Relaxed structures from a DFT study of the coincidence interface of RuAl(110) with O-terminated α-quartz SiO2(0001)

They can include metastable forms and reference structures, such as a clean host or a free molecule. Learned potentials proposed many of the starting structures, and made any amorphous part.

A slab (Al60O72Ru60Si30, net moment 5.8 μB), relaxed in r2SCAN with the first 38 atoms held:
222
Lattice="0 8.4365 0 -14.9137 0 0 0 0 34.5522" pbc="T T F"
Si -12.149 1.539 14.993
Si -7.109 1.477 14.956
Si -4.589 5.694 14.967
Si -9.641 5.776 14.97
Si -2.191 1.655 15.118
Si -14.53 5.958 15.058
O -5.841 2.028 15.809
O -3.254 6.054 15.824
O -13.243 0.809 15.949
O -10.845 1.828 15.915
O -10.687 5 15.953
O -5.65 5.105 16.044
O -13.221 6.102 15.994
O -8.434 6.205 15.985
O -8.007 0.706 16.1
O -0.905 1.721 16.128
O -3.344 1.264 16.233
O -0.665 5.483 16.255
Al -5.066 1.272 17.296
Al -14.29 1.354 17.314
Al -2.251 5.518 17.257
Ru -9.938 3.484 17.416
Ru -6.443 3.464 17.432
Al -11.145 5.762 17.545
Ru -9.379 7.643 17.475
Ru -12.75 7.712 17.5
Ru -3.586 7.674 17.527
Al -10.987 1.09 17.561
Al -8.198 1.656 17.634
Ru -0.695 3.49 17.629
Al -8.128 5.328 17.558
Al -14.022 5.457 17.599
Ru -6.731 7.784 17.591
Al -2.129 1.329 17.728
Ru -3.637 3.451 17.715
Al -5.23 5.747 17.679
Ru -0.716 7.587 17.721
Ru -12.616 3.34 17.804
O -10.697 7.759 6.314
O -8.734 2.827 6.402
O -3.821 2.893 6.351
O -1.263 7.033 6.386
O -6.33 7.069 6.406
O -13.506 3.027 6.483
O -4.759 2.114 7.411
O -12.027 5.123 7.368
O -2.283 6.344 7.43
O -9.63 2.008 7.467
O -7.226 6.282 7.496
O -12.55 6.457 7.579
Si -13.152 3.914 7.743
Si -11.305 7.562 7.795
Si -3.822 3.351 7.901
Si -1.307 7.549 7.918
Si -8.739 3.276 7.954
Si -6.302 7.54 7.95
O -1.893 0.549 8.296
O -12.095 0.377 8.447
O -4.469 4.714 8.401
O -6.962 0.454 8.467
O -9.456 4.586 8.484
O -14.403 4.665 8.479
O -12.458 2.997 8.913
O -7.486 2.984 8.937
O -2.608 3.002 8.903
O -10.192 7.08 8.889
O -5.051 7.222 8.925
O -0.148 7.215 8.981
Si -12.058 1.571 9.52
Si -2.031 1.616 9.496
Si -6.998 1.595 9.6
Si -14.495 5.815 9.583
Si -9.59 5.758 9.573
Si -4.548 5.824 9.561
O -10.562 1.695 10.142
O -0.615 1.911 10.196
O -8.136 6.031 10.248
O -5.545 1.828 10.275
O -13.073 6.062 10.301
O -3.118 6.085 10.271
O -3.048 1.03 10.622
O -5.606 5.309 10.673
O -8.04 1.141 10.754
O -13.064 1.204 10.761
O -10.582 5.277 10.768
O -0.611 5.372 10.761
Si -9.54 1.323 11.319
Si -4.472 1.254 11.337
Si -7.061 5.506 11.335
Si -14.53 1.447 11.37
Si -12.03 5.561 11.41
Si -2.061 5.599 11.393
O -7.489 4.095 12.009
O -2.528 4.179 12.012
O -4.974 8.287 11.961
O -9.949 8.375 12.048
O -0.195 0.1 12.067
O -12.526 4.218 12.159
O -9.568 2.526 12.41
O -14.516 2.569 12.547
O -6.954 6.621 12.507
O -11.962 6.724 12.532
O -4.301 2.31 12.562
O -2.002 6.703 12.591
Si -8.537 3.542 13.111
Si -5.948 7.715 13.116
Si -3.448 3.535 13.154
Si -10.984 7.829 13.153
Si -1.099 7.882 13.222
Si -13.545 3.639 13.256
O -6.798 0.494 13.736
O -11.863 0.619 13.713
O -9.295 4.821 13.733
O -4.43 4.652 13.756
O -14.432 4.823 13.925
O -2.049 0.526 13.978
O -7.825 2.781 14.339
O -5.089 7.086 14.324
O -2.516 3.05 14.405
O -10.2 7.173 14.4
O -0.129 7.316 14.393
O -12.748 2.947 14.479
Ru -12.626 1.448 19.471
Ru -6.616 1.352 19.524
Ru -3.623 5.548 19.539
Ru -0.629 1.337 19.619
Ru -9.634 1.361 19.596
Ru -3.71 1.39 19.607
Al -8.133 3.478 19.577
Ru -12.593 5.544 19.582
Ru -9.619 5.591 19.557
Ru -6.674 5.601 19.6
Ru -0.72 5.639 19.568
Al -11.112 7.684 19.564
Al -5.13 7.69 19.617
Al -14.21 3.52 19.747
Al -11.002 3.502 19.728
Al -5.217 3.499 19.671
Al -2.129 3.457 19.712
Al -14.039 7.695 19.675
Al -8.153 7.701 19.673
Al -2.234 7.734 19.701
Al -8.109 1.349 21.69
Al -14.074 1.365 21.733
Al -11.134 1.381 21.704
Al -5.183 1.377 21.728
Al -2.176 1.361 21.715
Ru -12.608 3.483 21.75
Ru -6.67 3.485 21.732
Al -14.109 5.594 21.713
Al -11.096 5.576 21.714
Al -8.155 5.605 21.719
Al -5.14 5.577 21.693
Al -2.181 5.592 21.731
Ru -12.581 7.691 21.711
Ru -9.647 7.704 21.725
Ru -6.632 7.688 21.736
Ru -3.683 7.697 21.747
Ru -0.673 7.697 21.75
Ru -9.587 3.466 21.757
Ru -3.67 3.471 21.751
Ru -0.691 3.475 21.793
Ru -12.602 1.364 23.842
Ru -9.622 1.368 23.834
Ru -6.655 1.367 23.846
Ru -3.663 1.365 23.84
Ru -0.681 1.366 23.842
Al -11.116 3.475 23.849
Al -5.162 3.472 23.849
Ru -12.607 5.584 23.836
Ru -9.627 5.584 23.848
Ru -6.64 5.586 23.834
Ru -3.674 5.587 23.843
Ru -0.676 5.585 23.843
Al -14.086 7.694 23.841
Al -11.119 7.694 23.848
Al -8.14 7.692 23.834
Al -2.173 7.69 23.85
Al -14.087 3.473 23.866
Al -8.128 3.48 23.87
Al -2.187 3.478 23.872
Al -5.161 7.698 23.858
Al -14.101 1.367 25.945
Al -11.113 1.365 25.946
Al -5.153 1.365 25.948
Al -2.171 1.368 25.949
Ru -9.63 3.478 25.949
Al -14.094 5.585 25.947
Al -11.125 5.587 25.946
Al -8.129 5.584 25.945
Al -2.173 5.585 25.947
Ru -12.609 7.696 25.943
Ru -9.624 7.692 25.94
Ru -6.651 7.696 25.942
Ru -3.662 7.695 25.945
Ru -0.677 7.693 25.942
Al -8.142 1.368 25.951
Ru -12.605 3.474 25.953
Ru -6.642 3.474 25.951
Ru -3.668 3.477 25.952
Ru -0.678 3.477 25.95
Al -5.158 5.587 25.952
Ru -12.61 1.367 28.045
Ru -9.629 1.365 28.048
Ru -6.645 1.366 28.045
Ru -3.662 1.365 28.048
Ru -0.677 1.366 28.047
Al -14.101 3.476 28.036
Al -11.117 3.475 28.039
Al -8.137 3.475 28.034
Al -5.154 3.477 28.04
Al -2.171 3.474 28.034
Ru -9.627 5.585 28.039
Ru -6.647 5.586 28.049
Ru -3.659 5.585 28.048
Ru -0.679 5.584 28.044
Al -14.1 7.693 28.029
Al -11.119 7.694 28.028
Al -8.137 7.694 28.03
Al -5.155 7.693 28.029
Al -2.169 7.694 28.029
Ru -12.609 5.584 28.05

A slab (Al60O72Ru60Si30), relaxed in r2SCAN with the first 38 atoms held:
222
Lattice="0 8.4365 0 -14.9137 0 0 0 0 34.4726" pbc="T T F"
Si -12.149 1.539 14.913
Si -7.109 1.477 14.876
Si -4.589 5.694 14.887
Si -9.641 5.776 14.89
Si -2.191 1.655 15.038
Si -14.53 5.958 14.978
O -5.841 2.028 15.729
O -3.254 6.054 15.745
O -10.845 1.828 15.836
O -13.243 0.809 15.869
O -10.687 5 15.873
O -13.221 6.102 15.914
O -8.434 6.205 15.906
O -8.007 0.706 16.02
O -0.905 1.721 16.048
O -5.65 5.105 15.964
O -3.344 1.264 16.153
O -0.665 5.483 16.175
Al -5.066 1.272 17.216
Al -14.29 1.354 17.235
Al -2.251 5.518 17.177
Ru -9.938 3.484 17.336
Ru -6.443 3.464 17.352
Ru -9.379 7.643 17.395
Ru -12.75 7.712 17.42
Ru -3.586 7.674 17.447
Al -10.987 1.09 17.482
Ru -0.695 3.49 17.549
Al -8.128 5.328 17.478
Al -14.022 5.457 17.52
Al -11.145 5.762 17.466
Ru -6.731 7.784 17.511
Al -2.129 1.329 17.649
Al -8.198 1.656 17.554
Ru -3.637 3.451 17.636
Al -5.23 5.747 17.599
Ru -0.716 7.587 17.641
Ru -12.616 3.34 17.724
O -1.271 7.085 6.236
O -8.814 2.81 6.321
O -13.76 2.928 6.252
O -3.848 2.882 6.254
O -11.311 7.055 6.329
O -6.321 7.084 6.321
O -14.717 2.077 7.234
O -4.77 2.108 7.329
O -2.229 6.313 7.282
O -9.694 1.998 7.404
O -12.216 6.2 7.353
O -7.227 6.292 7.398
Si -13.802 3.284 7.829
Si -3.812 3.334 7.806
Si -1.279 7.533 7.789
Si -8.793 3.27 7.871
Si -11.331 7.451 7.898
Si -6.293 7.536 7.874
O -1.935 0.461 8.28
O -4.438 4.704 8.314
O -12.069 0.325 8.427
O -6.955 0.452 8.383
O -14.503 4.603 8.385
O -9.51 4.598 8.378
O -12.59 2.895 8.819
O -7.53 2.979 8.836
O -2.58 2.971 8.779
O -5.048 7.203 8.846
O -0.068 7.17 8.792
O -10.087 7.123 8.875
Si -2.034 1.592 9.418
Si -12.074 1.523 9.503
Si -7.011 1.6 9.51
Si -9.54 5.739 9.515
Si -14.487 5.789 9.472
Si -4.516 5.811 9.479
O -10.587 1.755 10.08
O -0.594 1.9 10.087
O -13.006 5.996 10.08
O -8.071 5.964 10.145
O -5.56 1.843 10.184
O -3.072 6.081 10.157
O -8.065 1.143 10.649
O -3.053 1.07 10.563
O -5.55 5.284 10.607
O -13.076 1.144 10.725
O -10.552 5.275 10.696
O -0.571 5.418 10.692
Si -9.548 1.341 11.248
Si -4.49 1.278 11.263
Si -14.554 1.429 11.31
Si -7.009 5.477 11.269
Si -12.025 5.553 11.291
Si -2.046 5.598 11.313
O -7.457 4.076 11.938
O -2.515 4.17 11.904
O -4.984 8.304 11.871
O -9.983 8.387 11.939
O -0.246 0.09 11.972
O -12.56 4.224 12.028
O -9.561 2.542 12.328
O -6.938 6.622 12.406
O -12.001 6.752 12.369
O -4.327 2.341 12.474
O -14.53 2.575 12.452
O -2.019 6.69 12.515
Si -8.523 3.548 13.042
Si -5.947 7.722 13.037
Si -3.44 3.544 13.067
Si -11.013 7.826 13.051
Si -13.549 3.644 13.166
Si -1.123 7.872 13.155
O -6.81 0.497 13.643
O -11.88 0.611 13.626
O -9.281 4.83 13.642
O -4.412 4.671 13.658
O -14.427 4.829 13.829
O -2.066 0.52 13.896
O -5.085 7.087 14.231
O -7.822 2.78 14.259
O -2.501 3.041 14.295
O -10.222 7.145 14.27
O -0.123 7.311 14.292
O -12.727 2.944 14.355
Ru -12.624 1.441 19.395
Ru -6.617 1.354 19.445
Ru -0.626 1.341 19.537
Ru -9.635 1.365 19.515
Ru -3.709 1.39 19.527
Al -8.135 3.479 19.498
Ru -3.623 5.549 19.458
Ru -12.593 5.569 19.515
Ru -9.619 5.593 19.476
Ru -6.674 5.601 19.519
Ru -0.718 5.64 19.486
Al -11.112 7.687 19.488
Al -5.131 7.692 19.538
Al -11.019 3.51 19.645
Al -5.216 3.5 19.593
Al -2.127 3.459 19.631
Al -14.04 7.7 19.599
Al -8.154 7.703 19.594
Al -2.232 7.735 19.622
Al -14.186 3.527 19.657
Al -11.134 1.383 21.62
Al -8.11 1.353 21.61
Al -5.183 1.379 21.648
Al -2.173 1.365 21.634
Al -14.108 5.597 21.634
Al -11.096 5.58 21.635
Al -8.156 5.606 21.639
Al -5.139 5.58 21.612
Ru -12.581 7.694 21.639
Ru -9.646 7.707 21.646
Al -14.072 1.367 21.651
Ru -12.607 3.485 21.677
Ru -9.591 3.468 21.673
Ru -6.67 3.488 21.652
Ru -3.669 3.473 21.67
Ru -0.685 3.477 21.706
Al -2.18 5.593 21.651
Ru -6.632 7.69 21.655
Ru -3.682 7.699 21.667
Ru -0.673 7.699 21.67
Ru -12.601 1.367 23.76
Ru -9.621 1.37 23.755
Ru -6.655 1.369 23.766
Ru -3.662 1.368 23.76
Ru -0.68 1.368 23.763
Al -14.091 3.476 23.787
Al -11.112 3.478 23.771
Al -8.13 3.482 23.787
Al -5.161 3.474 23.767
Al -2.183 3.48 23.787
Ru -12.606 5.587 23.756
Ru -9.626 5.587 23.769
Ru -6.639 5.588 23.754
Ru -3.673 5.589 23.763
Ru -0.676 5.588 23.764
Al -14.088 7.696 23.763
Al -11.115 7.696 23.77
Al -8.139 7.694 23.754
Al -5.16 7.701 23.776
Al -2.173 7.693 23.77
Al -14.101 1.37 25.868
Al -11.112 1.368 25.869
Al -8.141 1.371 25.873
Al -5.152 1.368 25.868
Al -2.171 1.37 25.871
Ru -12.604 3.477 25.87
Ru -9.628 3.481 25.868
Ru -6.641 3.477 25.868
Ru -3.667 3.479 25.868
Ru -0.678 3.48 25.869
Al -14.093 5.588 25.869
Al -11.124 5.59 25.869
Al -8.128 5.587 25.868
Al -5.157 5.59 25.873
Al -2.173 5.588 25.869
Ru -12.608 7.699 25.861
Ru -9.623 7.695 25.86
Ru -6.649 7.699 25.861
Ru -3.662 7.697 25.863
Ru -0.677 7.696 25.861
Al -14.099 7.696 27.947
Al -11.118 7.697 27.947
Al -8.136 7.697 27.95
Al -5.154 7.695 27.947
Al -2.169 7.697 27.947
Ru -12.61 1.369 27.965
Ru -9.627 1.368 27.968
Ru -6.644 1.369 27.964
Ru -3.662 1.367 27.966
Ru -0.677 1.369 27.966
Al -14.1 3.478 27.953
Al -11.118 3.478 27.956
Al -8.135 3.478 27.952
Al -5.153 3.479 27.956
Al -2.171 3.477 27.952
Ru -12.609 5.588 27.97
Ru -9.626 5.588 27.959
Ru -6.646 5.588 27.968
Ru -3.659 5.588 27.967
Ru -0.678 5.586 27.963

A slab (Al60O72Ru60Si30, net moment 4.2 μB), relaxed in r2SCAN with the first 38 atoms held:
222
Lattice="0 8.4365 0 -14.9137 0 0 0 0 34.4726" pbc="T T F"
Si -12.149 1.539 14.913
Si -7.109 1.477 14.876
Si -4.589 5.694 14.887
Si -9.641 5.776 14.89
Si -2.191 1.655 15.038
Si -14.53 5.958 14.978
O -5.841 2.028 15.729
O -3.254 6.054 15.745
O -10.845 1.828 15.836
O -13.243 0.809 15.869
O -10.687 5 15.873
O -13.221 6.102 15.914
O -8.434 6.205 15.906
O -8.007 0.706 16.02
O -0.905 1.721 16.048
O -5.65 5.105 15.964
O -3.344 1.264 16.153
O -0.665 5.483 16.175
Al -5.066 1.272 17.216
Al -14.29 1.354 17.235
Al -2.251 5.518 17.177
Ru -9.938 3.484 17.336
Ru -6.443 3.464 17.352
Ru -9.379 7.643 17.395
Ru -12.75 7.712 17.42
Ru -3.586 7.674 17.447
Al -10.987 1.09 17.482
Ru -0.695 3.49 17.549
Al -8.128 5.328 17.478
Al -14.022 5.457 17.52
Al -11.145 5.762 17.466
Ru -6.731 7.784 17.511
Al -2.129 1.329 17.649
Al -8.198 1.656 17.554
Ru -3.637 3.451 17.636
Al -5.23 5.747 17.599
Ru -0.716 7.587 17.641
Ru -12.616 3.34 17.724
O -13.759 2.919 6.244
O -1.271 7.077 6.232
O -8.807 2.808 6.313
O -3.852 2.87 6.253
O -11.305 7.052 6.321
O -6.328 7.072 6.322
O -14.711 2.067 7.231
O -4.774 2.098 7.329
O -12.207 6.192 7.344
O -2.23 6.306 7.278
O -9.685 1.992 7.394
O -7.224 6.278 7.404
Si -13.795 3.275 7.82
Si -3.815 3.324 7.804
Si -1.278 7.524 7.785
Si -8.785 3.263 7.864
Si -11.323 7.443 7.891
Si -6.292 7.526 7.873
O -1.931 0.454 8.277
O -4.436 4.697 8.309
O -12.065 0.313 8.425
O -6.957 0.439 8.385
O -14.495 4.593 8.379
O -9.504 4.588 8.378
O -12.577 2.887 8.805
O -7.52 2.972 8.827
O -2.582 2.962 8.777
O -5.042 7.197 8.84
O -0.066 7.16 8.785
O -10.078 7.116 8.866
Si -2.03 1.585 9.415
Si -12.066 1.517 9.496
Si -7.004 1.594 9.505
Si -9.532 5.732 9.51
Si -14.482 5.779 9.465
Si -4.511 5.805 9.473
O -10.578 1.743 10.073
O -0.59 1.896 10.082
O -13.002 5.984 10.075
O -8.063 5.957 10.14
O -3.066 6.075 10.149
O -5.55 1.835 10.174
O -3.046 1.061 10.562
O -5.543 5.28 10.604
O -13.07 1.15 10.72
O -8.054 1.146 10.651
O -10.544 5.275 10.693
O -0.567 5.411 10.686
Si -9.539 1.343 11.246
Si -4.483 1.276 11.259
Si -14.547 1.434 11.305
Si -7.001 5.476 11.266
Si -12.017 5.555 11.288
Si -2.041 5.598 11.308
O -7.446 4.078 11.943
O -2.509 4.174 11.907
O -4.977 8.306 11.874
O -9.967 8.392 11.948
O -0.234 0.097 11.977
O -12.544 4.232 12.04
O -9.558 2.552 12.318
O -14.524 2.586 12.441
O -6.933 6.626 12.398
O -11.996 6.766 12.353
O -4.323 2.346 12.464
O -2.014 6.698 12.502
Si -8.519 3.551 13.04
Si -5.944 7.724 13.036
Si -11.008 7.831 13.049
Si -3.438 3.547 13.065
Si -13.545 3.648 13.166
Si -1.119 7.875 13.152
O -6.808 0.498 13.642
O -11.876 0.616 13.623
O -9.276 4.833 13.641
O -4.411 4.672 13.657
O -14.426 4.831 13.828
O -2.064 0.521 13.894
O -5.086 7.086 14.232
O -7.826 2.777 14.258
O -2.501 3.041 14.295
O -10.229 7.142 14.271
O -0.124 7.31 14.292
O -12.734 2.943 14.36
Ru -12.626 1.447 19.39
Ru -6.617 1.353 19.445
Ru -0.63 1.338 19.538
Ru -9.634 1.362 19.516
Ru -3.71 1.389 19.527
Al -8.133 3.478 19.499
Ru -12.593 5.547 19.502
Ru -3.624 5.549 19.459
Ru -9.619 5.591 19.477
Ru -6.674 5.6 19.519
Ru -0.719 5.639 19.487
Al -11.112 7.684 19.486
Al -5.132 7.691 19.539
Al -5.216 3.499 19.593
Al -2.13 3.458 19.633
Al -14.039 7.696 19.598
Al -8.153 7.701 19.594
Al -2.234 7.734 19.623
Al -14.209 3.521 19.668
Al -11.003 3.503 19.65
Al -11.134 1.382 21.624
Al -8.109 1.351 21.61
Al -5.184 1.378 21.648
Al -2.176 1.362 21.635
Al -14.109 5.595 21.634
Al -11.097 5.578 21.634
Al -8.155 5.606 21.639
Al -5.14 5.579 21.612
Ru -12.582 7.693 21.632
Ru -9.647 7.705 21.646
Al -14.075 1.366 21.653
Ru -12.608 3.484 21.67
Ru -9.587 3.468 21.678
Ru -6.67 3.487 21.654
Ru -3.67 3.473 21.672
Ru -0.692 3.476 21.713
Al -2.182 5.593 21.651
Ru -6.632 7.689 21.657
Ru -3.684 7.698 21.668
Ru -0.673 7.698 21.671
Ru -12.602 1.367 23.762
Ru -9.622 1.371 23.754
Ru -6.656 1.369 23.766
Ru -3.663 1.368 23.761
Ru -0.682 1.369 23.762
Al -14.088 3.476 23.786
Al -11.117 3.478 23.769
Al -8.129 3.483 23.791
Al -5.162 3.475 23.769
Al -2.187 3.481 23.793
Ru -12.607 5.587 23.756
Ru -9.627 5.587 23.768
Ru -6.64 5.589 23.754
Ru -3.675 5.59 23.762
Ru -0.676 5.588 23.763
Al -14.086 7.697 23.762
Al -11.119 7.696 23.768
Al -8.141 7.694 23.754
Al -5.161 7.701 23.779
Al -2.173 7.693 23.77
Al -14.102 1.371 25.865
Al -11.113 1.369 25.866
Al -8.142 1.373 25.871
Al -5.153 1.369 25.868
Al -2.172 1.372 25.869
Ru -12.605 3.478 25.873
Ru -9.631 3.482 25.869
Ru -6.642 3.478 25.871
Ru -3.668 3.481 25.873
Ru -0.678 3.481 25.871
Al -14.095 5.589 25.867
Al -11.125 5.591 25.866
Al -8.13 5.588 25.866
Al -5.159 5.591 25.872
Al -2.174 5.589 25.867
Ru -12.609 7.7 25.864
Ru -9.624 7.696 25.861
Ru -6.651 7.7 25.863
Ru -3.662 7.699 25.866
Ru -0.678 7.697 25.863
Al -14.1 7.697 27.949
Al -11.119 7.698 27.948
Al -5.155 7.697 27.949
Al -2.169 7.699 27.949
Ru -12.611 1.371 27.965
Ru -9.629 1.37 27.969
Ru -6.646 1.371 27.966
Ru -3.662 1.369 27.968
Ru -0.678 1.37 27.967
Al -14.101 3.48 27.956
Al -11.118 3.48 27.959
Al -8.137 3.48 27.954
Al -5.154 3.481 27.96
Al -2.171 3.479 27.954
Ru -12.61 5.589 27.971
Ru -9.628 5.589 27.96
Ru -6.647 5.59 27.969
Ru -3.66 5.589 27.969
Ru -0.679 5.588 27.964
Al -8.138 7.699 27.951
